Relaxed structures from a DFT study of the C vacancy at the perfect 60° dislocation in C (Fd-3m)

They can include metastable forms and reference structures, such as a clean host or a free molecule. Learned potentials proposed many of the starting structures, and made any amorphous part.

The defect in the dipole's cell (C575, charge -2), relaxed in r2SCAN:
575
Lattice="12.0139 -12.4428 -0.6618 14.2418 12.4428 0.4701 0 0 10.0687" pbc="T T T"
C 15.699 -0.22 -0.068
C 12.978 -10.642 0.027
C 14.508 -10.135 0.044
C 10.18 -2.404 0.028
C 14.505 -2.332 0.016
C 11.557 -1.85 -0.012
C 15.936 -1.773 0.016
C 10.143 -10.104 0.062
C 10.249 -8.563 0.1
C 14.615 -8.582 0.076
C 11.708 -8.051 0.082
C 16.135 -8.085 0.108
C 11.745 -6.507 0.091
C 16.154 -6.499 0.113
C 8.883 -6.015 0.147
C 13.198 -5.983 0.081
C 8.872 -4.513 0.13
C 13.167 -4.428 0.063
C 17.62 -4.348 0.133
C 10.269 -3.952 0.08
C 14.608 -3.893 0.061
C 7.423 -2.125 0.14
C 7.449 -6.503 0.22
C 17.646 -5.964 0.152
C 19.122 -3.76 0.178
C 19.076 -2.112 0.158
C 7.206 -0.685 0.197
C 6.018 -4.051 0.324
C 20.83 -1.653 0.338
C 4.586 -4.482 0.39
C 6.042 -2.594 0.358
C 25.503 -0.261 0.436
C 21.204 -0.12 0.424
C 3.331 -1.87 0.522
C 22.71 0.301 0.462
C 22.924 1.855 0.549
C 3.572 -0.317 0.632
C 0.762 0.254 0.639
C 5.083 0.116 0.695
C 20.218 2.551 0.704
C 20.238 4.013 0.737
C 21.67 4.452 0.671
C 5.44 1.659 0.755
C 18.809 6.471 0.836
C 18.876 2.015 0.891
C 7.202 2.15 0.904
C 7.14 3.777 0.883
C 8.643 4.357 0.93
C 17.397 4.471 0.911
C 8.615 5.97 0.913
C 17.38 5.983 0.903
C 10.334 1.78 1.041
C 11.761 2.333 1.041
C 16.09 2.387 1.016
C 11.654 3.892 0.999
C 15.996 3.931 0.97
C 13.096 4.423 0.995
C 13.063 5.977 0.982
C 10.108 6.5 0.954
C 14.516 6.496 0.97
C 14.551 8.04 0.983
C 10.126 8.085 0.963
C 16.011 8.549 0.965
C 11.646 8.578 0.995
C 11.754 10.13 1.03
C 16.114 10.092 1.007
C 13.283 10.635 1.046
C 9.234 -0.342 1.144
C 10.587 0.222 1.128
C 19.142 0.604 1.11
C 14.708 1.841 1.062
C 13.722 -1.821 1.249
C 13.522 -0.261 1.175
C 17.924 -0.134 1.223
C 14.917 0.283 1.155
C 10.813 -10.629 1.299
C 12.301 -10.117 1.298
C 12.412 -8.569 1.33
C 13.9 -8.056 1.335
C 13.931 -6.499 1.342
C 11.001 -4.454 1.339
C 15.374 -4.403 1.339
C 12.418 -3.917 1.313
C 12.316 -2.361 1.266
C 16.747 -2.277 1.318
C 9.448 -1.922 1.283
C 18.228 -1.666 1.346
C 9.56 -8.038 1.38
C 9.594 -6.518 1.391
C 18.395 -6.498 1.437
C 11.026 -5.994 1.357
C 15.407 -5.977 1.357
C 8.167 -4.055 1.416
C 16.842 -3.848 1.361
C 8.131 -2.587 1.358
C 6.731 -6.011 1.519
C 6.737 -4.535 1.531
C 19.879 -4.307 1.475
C 21.413 -3.817 1.553
C 21.501 -2.245 1.593
C 23.096 -1.775 1.64
C 3.893 -3.948 1.687
C 3.961 -2.43 1.738
C 5.365 -2.016 1.701
C 23.349 -0.232 1.7
C 24.854 0.265 1.715
C 20.547 0.504 1.665
C 22.285 2.409 1.848
C 7.131 -0.625 1.897
C 5.663 -0.5 1.934
C 1.421 -0.275 1.889
C 2.943 0.224 1.912
C 20.866 1.991 1.885
C 22.362 3.927 1.892
C 3.176 1.767 1.962
C 4.772 2.239 2.01
C 4.852 3.816 2.041
C 19.525 4.498 2.045
C 6.383 4.313 2.109
C 19.527 5.979 2.058
C 7.866 6.503 2.145
C 8.037 1.681 2.225
C 18.168 2.475 2.205
C 9.42 3.853 2.218
C 18.113 3.987 2.159
C 10.888 4.404 2.239
C 15.26 4.442 2.231
C 10.853 5.976 2.225
C 15.234 5.981 2.218
C 12.331 6.495 2.239
C 16.666 6.502 2.18
C 16.697 8.021 2.198
C 8.34 0.149 2.301
C 12.539 1.817 2.324
C 16.834 1.888 2.287
C 9.519 2.283 2.257
C 13.945 2.354 2.304
C 13.842 3.909 2.259
C 12.362 8.051 2.251
C 13.851 8.562 2.255
C 13.962 10.109 2.292
C 15.453 10.62 2.291
C 11.349 -0.289 2.421
C 12.738 0.255 2.404
C 17.104 0.338 2.438
C 12.978 -10.642 2.545
C 10.181 -2.406 2.549
C 14.502 -2.335 2.533
C 11.557 -1.851 2.509
C 15.934 -1.783 2.536
C 15.712 -0.229 2.458
C 10.147 -10.103 2.579
C 14.505 -10.134 2.562
C 10.25 -8.562 2.616
C 14.614 -8.582 2.593
C 11.71 -8.05 2.599
C 16.134 -8.085 2.625
C 11.745 -6.506 2.608
C 16.153 -6.5 2.63
C 13.197 -5.984 2.598
C 13.166 -4.429 2.58
C 10.27 -3.953 2.602
C 14.607 -3.895 2.578
C 7.386 -2.045 2.57
C 7.45 -6.503 2.739
C 8.886 -6.018 2.673
C 17.645 -5.967 2.67
C 8.874 -4.519 2.658
C 17.617 -4.356 2.651
C 19.12 -3.773 2.699
C 19.056 -2.148 2.678
C 6.021 -4.03 2.836
C 20.813 -1.663 2.844
C 4.588 -4.469 2.905
C 6.041 -2.555 2.86
C 21.124 -0.121 2.913
C 3.339 -1.871 3.045
C 25.51 -0.261 2.957
C 22.682 0.311 2.961
C 22.928 1.86 3.065
C 3.597 -0.323 3.165
C 5.184 0.117 3.232
C 0.761 0.253 3.159
C 20.222 2.539 3.236
C 21.672 4.452 3.19
C 5.473 1.66 3.277
C 20.237 4.012 3.257
C 7.198 2.143 3.422
C 7.142 3.776 3.403
C 8.643 4.356 3.448
C 17.386 4.502 3.423
C 8.615 5.97 3.431
C 17.374 6.002 3.414
C 18.81 6.485 3.352
C 18.873 2.029 3.505
C 16.077 2.393 3.531
C 11.651 3.891 3.515
C 15.988 3.941 3.483
C 13.094 4.423 3.512
C 13.062 5.977 3.498
C 10.109 6.498 3.472
C 14.515 6.498 3.487
C 14.551 8.041 3.501
C 10.128 8.081 3.482
C 11.649 8.576 3.514
C 16.012 8.551 3.482
C 16.116 10.093 3.528
C 10.539 0.221 3.634
C 10.322 1.777 3.555
C 14.7 1.844 3.575
C 11.756 2.33 3.557
C 11.762 10.126 3.551
C 13.287 10.633 3.566
C 9.145 -0.362 3.652
C 13.515 -0.261 3.685
C 14.903 0.281 3.667
C 10.811 -10.629 3.818
C 12.301 -10.117 3.816
C 12.411 -8.57 3.848
C 12.418 -3.918 3.831
C 12.315 -2.363 3.782
C 16.736 -2.286 3.838
C 9.428 -1.907 3.791
C 13.718 -1.823 3.765
C 17.91 -0.155 3.789
C 13.899 -8.057 3.853
C 9.563 -8.038 3.898
C 9.596 -6.522 3.909
C 13.93 -6.5 3.86
C 11.027 -5.995 3.874
C 15.406 -5.979 3.875
C 11.002 -4.455 3.856
C 15.371 -4.407 3.857
C 8.148 -4.016 3.919
C 16.838 -3.854 3.88
C 8.095 -2.502 3.859
C 18.218 -1.685 3.87
C 18.394 -6.499 3.955
C 6.732 -6.002 4.032
C 6.734 -4.523 4.043
C 19.878 -4.312 3.995
C 21.411 -3.819 4.068
C 21.495 -2.245 4.106
C 3.9 -3.942 4.206
C 5.409 -2.008 4.227
C 23.091 -1.774 4.152
C 23.327 -0.232 4.21
C 24.846 0.266 4.227
C 20.602 0.489 4.189
C 19.125 0.615 4.187
C 3.982 -2.422 4.261
C 1.418 -0.275 4.402
C 2.934 0.224 4.422
C 20.892 2.004 4.404
C 22.299 2.415 4.367
C 22.367 3.932 4.411
C 5.759 -0.534 4.513
C 3.174 1.768 4.474
C 4.773 2.242 4.524
C 4.852 3.817 4.556
C 6.382 4.315 4.626
C 19.521 4.517 4.558
C 19.527 5.992 4.572
C 18.127 2.576 4.714
C 9.418 3.849 4.736
C 18.089 4.044 4.663
C 15.256 4.447 4.747
C 10.852 5.975 4.743
C 15.232 5.986 4.735
C 7.866 6.502 4.664
C 16.665 6.511 4.698
C 16.699 8.028 4.716
C 8.037 1.659 4.755
C 12.534 1.818 4.838
C 16.806 1.915 4.797
C 9.517 2.275 4.776
C 13.939 2.357 4.82
C 13.838 3.912 4.776
C 10.887 4.402 4.757
C 12.33 6.494 4.757
C 12.361 8.05 4.77
C 13.85 8.561 4.773
C 13.961 10.108 4.811
C 15.45 10.619 4.809
C 11.344 -0.289 4.93
C 8.393 0.106 4.89
C 12.733 0.256 4.911
C 17.019 0.336 4.945
C 11.554 -1.85 5.022
C 15.664 -0.225 4.959
C 12.979 -10.642 5.063
C 10.145 -10.104 5.099
C 14.508 -10.135 5.079
C 10.249 -8.563 5.135
C 14.615 -8.583 5.111
C 11.709 -8.051 5.118
C 16.134 -8.086 5.143
C 11.745 -6.507 5.126
C 16.153 -6.501 5.148
C 13.196 -5.984 5.116
C 13.164 -4.43 5.098
C 10.269 -3.951 5.114
C 14.605 -3.896 5.097
C 10.179 -2.404 5.062
C 14.496 -2.338 5.051
C 15.922 -1.783 5.052
C 8.884 -6.013 5.182
C 17.644 -5.968 5.188
C 8.873 -4.511 5.165
C 17.616 -4.355 5.17
C 19.118 -3.774 5.219
C 7.423 -2.123 5.175
C 19.052 -2.148 5.196
C 7.206 -0.684 5.231
C 7.451 -6.496 5.254
C 4.585 -4.476 5.426
C 6.018 -4.048 5.359
C 6.043 -2.592 5.393
C 20.821 -1.662 5.359
C 21.165 -0.124 5.436
C 25.501 -0.261 5.475
C 22.684 0.308 5.488
C 3.332 -1.87 5.557
C 22.926 1.857 5.587
C 3.572 -0.317 5.667
C 5.083 0.116 5.73
C 0.762 0.253 5.676
C 20.213 2.578 5.737
C 21.673 4.461 5.704
C 5.44 1.659 5.789
C 20.239 4.034 5.768
C 19.04 0.685 5.911
C 7.202 2.15 5.939
C 18.825 2.126 5.931
C 7.14 3.777 5.918
C 17.378 4.515 5.945
C 8.615 5.97 5.949
C 17.369 6.007 5.937
C 18.807 6.482 5.872
C 11.652 3.893 6.033
C 15.983 3.948 6.002
C 8.643 4.357 5.965
C 13.094 4.424 6.03
C 13.062 5.978 6.017
C 10.107 6.499 5.99
C 14.515 6.498 6.005
C 14.551 8.041 6.019
C 10.125 8.084 6
C 11.646 8.578 6.031
C 16.011 8.551 6.001
C 16.114 10.092 6.043
C 10.333 1.781 6.076
C 14.692 1.847 6.093
C 11.759 2.335 6.075
C 16.067 2.402 6.051
C 11.753 10.13 6.069
C 13.283 10.635 6.084
C 9.234 -0.341 6.179
C 13.508 -0.26 6.205
C 17.849 -0.101 6.236
C 10.585 0.222 6.163
C 14.893 0.287 6.186
C 10.807 -10.629 6.336
C 12.299 -10.117 6.334
C 12.416 -3.918 6.348
C 12.312 -2.362 6.3
C 9.448 -1.922 6.318
C 13.716 -1.822 6.283
C 12.41 -8.57 6.365
C 13.899 -8.056 6.37
C 9.556 -8.04 6.414
C 9.592 -6.52 6.426
C 13.93 -6.499 6.377
C 11.024 -5.995 6.391
C 15.407 -5.977 6.392
C 10.999 -4.455 6.374
C 15.373 -4.403 6.375
C 16.841 -3.846 6.397
C 8.131 -2.587 6.393
C 16.74 -2.272 6.354
C 18.22 -1.651 6.376
C 18.394 -6.499 6.473
C 19.875 -4.309 6.514
C 8.167 -4.054 6.451
C 6.731 -6.009 6.554
C 6.738 -4.533 6.566
C 21.406 -3.814 6.588
C 21.48 -2.236 6.63
C 20.468 0.522 6.649
C 3.893 -3.947 6.724
C 5.365 -2.016 6.737
C 23.08 -1.771 6.676
C 23.312 -0.23 6.736
C 24.84 0.267 6.748
C 3.961 -2.429 6.774
C 7.132 -0.625 6.932
C 1.421 -0.276 6.924
C 2.944 0.224 6.947
C 20.841 1.988 6.911
C 22.27 2.404 6.877
C 22.355 3.925 6.926
C 5.663 -0.5 6.97
C 3.176 1.767 6.998
C 4.772 2.239 7.045
C 4.852 3.816 7.076
C 6.382 4.312 7.144
C 19.521 4.506 7.079
C 19.527 5.984 7.094
C 18.139 2.535 7.22
C 18.093 4.027 7.176
C 7.865 6.502 7.182
C 16.664 6.507 7.22
C 16.697 8.023 7.237
C 8.341 0.148 7.336
C 8.038 1.681 7.26
C 16.812 1.916 7.306
C 9.519 2.284 7.293
C 13.94 2.357 7.34
C 9.42 3.853 7.253
C 13.839 3.912 7.295
C 10.888 4.404 7.275
C 15.257 4.447 7.268
C 10.853 5.977 7.261
C 15.232 5.984 7.255
C 12.33 6.495 7.275
C 12.361 8.051 7.287
C 13.85 8.561 7.291
C 13.961 10.109 7.328
C 15.453 10.619 7.327
C 12.737 0.257 7.439
C 12.536 1.819 7.36
C 11.557 -1.851 7.545
C 11.348 -0.288 7.456
C 15.693 -0.214 7.47
C 17.082 0.363 7.466
C 12.977 -10.642 7.579
C 10.136 -10.105 7.613
C 14.505 -10.133 7.596
C 14.614 -8.581 7.628
C 11.707 -8.051 7.634
C 11.744 -6.507 7.643
C 13.197 -5.983 7.633
C 13.166 -4.428 7.615
C 10.27 -3.954 7.637
C 14.608 -3.892 7.613
C 10.181 -2.406 7.584
C 14.502 -2.331 7.568
C 7.386 -2.046 7.605
C 15.932 -1.771 7.568
C 10.245 -8.564 7.651
C 16.134 -8.084 7.659
C 16.153 -6.499 7.665
C 8.883 -6.021 7.708
C 17.645 -5.965 7.705
C 8.874 -4.521 7.693
C 17.618 -4.349 7.688
C 19.115 -3.765 7.735
C 19.069 -2.123 7.717
C 7.447 -6.509 7.773
C 4.588 -4.472 7.941
C 6.021 -4.032 7.871
C 6.041 -2.556 7.895
C 20.757 -1.654 7.88
C 25.502 -0.261 7.988
C 20.984 -0.108 7.983
C 22.641 0.318 7.996
C 3.339 -1.871 8.081
C 22.905 1.856 8.101
C 3.597 -0.323 8.2
C 0.758 0.254 8.191
C 21.665 4.443 8.222
C 5.184 0.116 8.267
C 5.473 1.66 8.312
C 20.187 2.496 8.252
C 20.234 3.992 8.285
C 18.823 2.044 8.407
C 7.142 3.776 8.438
C 18.81 6.481 8.389
C 7.198 2.143 8.456
C 15.99 3.94 8.521
C 8.643 4.356 8.482
C 13.094 4.422 8.548
C 17.39 4.492 8.463
C 8.615 5.97 8.466
C 13.062 5.977 8.535
C 17.376 5.995 8.457
C 10.107 6.5 8.507
C 14.516 6.497 8.524
C 14.551 8.04 8.537
C 10.125 8.085 8.516
C 16.012 8.549 8.52
C 11.645 8.578 8.547
C 10.323 1.777 8.591
C 14.702 1.846 8.611
C 11.757 2.33 8.593
C 16.08 2.397 8.567
C 11.652 3.891 8.551
C 11.753 10.13 8.584
C 16.117 10.092 8.564
C 13.282 10.635 8.598
C 9.146 -0.363 8.688
C 13.523 -0.258 8.722
C 17.831 -0.081 8.739
C 10.541 0.221 8.669
C 14.913 0.286 8.701
C 10.805 -10.629 8.849
C 12.298 -10.117 8.849
C 12.318 -2.361 8.817
C 9.428 -1.908 8.826
C 13.723 -1.82 8.8
C 12.41 -8.57 8.882
C 13.899 -8.056 8.887
C 9.558 -8.041 8.932
C 9.594 -6.525 8.943
C 13.931 -6.499 8.894
C 11.026 -5.995 8.909
C 15.407 -5.976 8.909
C 11.002 -4.455 8.891
C 15.375 -4.401 8.891
C 12.419 -3.917 8.865
C 16.844 -3.843 8.914
C 8.095 -2.503 8.894
C 16.753 -2.258 8.868
C 18.242 -1.595 8.885
C 18.395 -6.497 8.989
C 19.876 -4.306 9.028
C 8.148 -4.019 8.954
C 6.73 -6.009 9.066
C 6.733 -4.528 9.078
C 21.407 -3.812 9.102
C 21.481 -2.234 9.142
C 3.901 -3.945 9.241
C 23.082 -1.77 9.182
C 23.315 -0.23 9.239
C 3.982 -2.424 9.295
C 5.409 -2.009 9.262
C 24.84 0.267 9.255
C 20.597 0.508 9.326
C 1.417 -0.275 9.434
C 20.841 1.965 9.445
C 22.272 2.407 9.401
C 22.358 3.922 9.445
C 5.759 -0.534 9.548
C 2.934 0.224 9.455
C 3.174 1.768 9.508
C 4.773 2.243 9.558
C 4.852 3.818 9.591
C 19.525 4.493 9.59
C 19.527 5.976 9.606
C 18.17 2.467 9.703
C 18.113 3.982 9.694
C 6.382 4.315 9.66
C 7.865 6.504 9.698
C 16.669 6.499 9.737
C 8.037 1.659 9.789
C 16.825 1.897 9.829
C 9.518 2.275 9.811
C 9.418 3.849 9.77
C 13.843 3.909 9.813
C 10.887 4.402 9.792
C 15.262 4.441 9.785
C 10.852 5.976 9.777
C 15.235 5.981 9.772
C 12.33 6.494 9.791
C 16.701 8.022 9.754
C 12.36 8.051 9.803
C 13.849 8.561 9.807
C 13.96 10.109 9.843
C 15.449 10.619 9.842
C 8.394 0.105 9.924
C 12.741 0.257 9.948
C 17.083 0.35 9.946
C 12.54 1.817 9.875
C 13.947 2.354 9.857
C 11.349 -0.29 9.966
